Relaxed crystal structures

CeBi2O4S (P4/mmm), relaxed in r2SCAN+U:
{"group": "P4/mmm", "cell": {"a": 3.847, "c": 8.762}, "sites": [["Ce", "1a", 0, 0, 0], ["Bi", "2h", 0.5, 0.5, 0.3001], ["O", "4i", 0, 0.5, 0.1559], ["S", "1b", 0, 0, 0.5]]}

BaCeO3 (Pnma), relaxed in r2SCAN+U:
{"group": "Pbnm", "cell": {"a": 6.249, "b": 6.242, "c": 8.802}, "sites": [["Ba", "4c", 0.9926, 0.023, 0.25], ["Ce", "4b", 0, 0.5, 0], ["O", "4c", 0.0791, 0.4824, 0.25], ["O", "8d", 0.722, 0.2788, 0.0429]]}

La2CeO4S (R-3m), relaxed in r2SCAN+U:
{"group": "R-3m", "cell": {"a": 3.99, "c": 30.221}, "sites": [["Ce", "3a", 0, 0, 0], ["La", "6c", 0, 0, 0.2322], ["O", "6c", 0, 0, 0.0784], ["O", "6c", 0, 0, 0.31], ["S", "3b", 0, 0, 0.5]]}

CeAc2O4S (R-3m), relaxed in r2SCAN+U:
{"group": "R-3m", "cell": {"a": 4.094, "c": 30.918}, "sites": [["Ce", "3a", 0, 0, 0], ["Ac", "6c", 0, 0, 0.2333], ["O", "6c", 0, 0, 0.0761], ["O", "6c", 0, 0, 0.3117], ["S", "3b", 0, 0, 0.5]]}

CaCeUO6 (P3m1), relaxed in r2SCAN+U:
{"group": "P3m1", "cell": {"a": 3.897, "c": 9.029}, "sites": [["U", "1a", 0, 0, 0], ["Ca", "1b", "1/3", "2/3", 0.3352], ["Ce", "1c", "2/3", "1/3", 0.6528], ["O", "1a", 0, 0, 0.2113], ["O", "1a", 0, 0, 0.7789], ["O", "1b", "1/3", "2/3", 0.0535], ["O", "1b", "1/3", "2/3", 0.6054], ["O", "1c", "2/3", "1/3", 0.424], ["O", "1c", "2/3", "1/3", 0.9337]]}

CaCeUO6 (P3m1), relaxed in PBEsol:
{"group": "P3m1", "cell": {"a": 3.86, "c": 9.011}, "sites": [["U", "1a", 0, 0, 0], ["Ca", "1b", "1/3", "2/3", 0.3369], ["Ce", "1c", "2/3", "1/3", 0.6538], ["O", "1a", 0, 0, 0.2125], ["O", "1a", 0, 0, 0.7772], ["O", "1b", "1/3", "2/3", 0.0529], ["O", "1b", "1/3", "2/3", 0.6047], ["O", "1c", "2/3", "1/3", 0.4245], ["O", "1c", "2/3", "1/3", 0.9341]]}

CeGeO4 (I41/a), relaxed in r2SCAN+U:
{"group": "I4_1/a", "origin": 2, "cell": {"a": 5.074, "c": 11.242}, "sites": [["Ce", "4b", 0, 0.25, 0.625], ["Ge", "4a", 0, 0.25, 0.125], ["O", "16f", 0.1586, -0.0052, 0.2051]]}
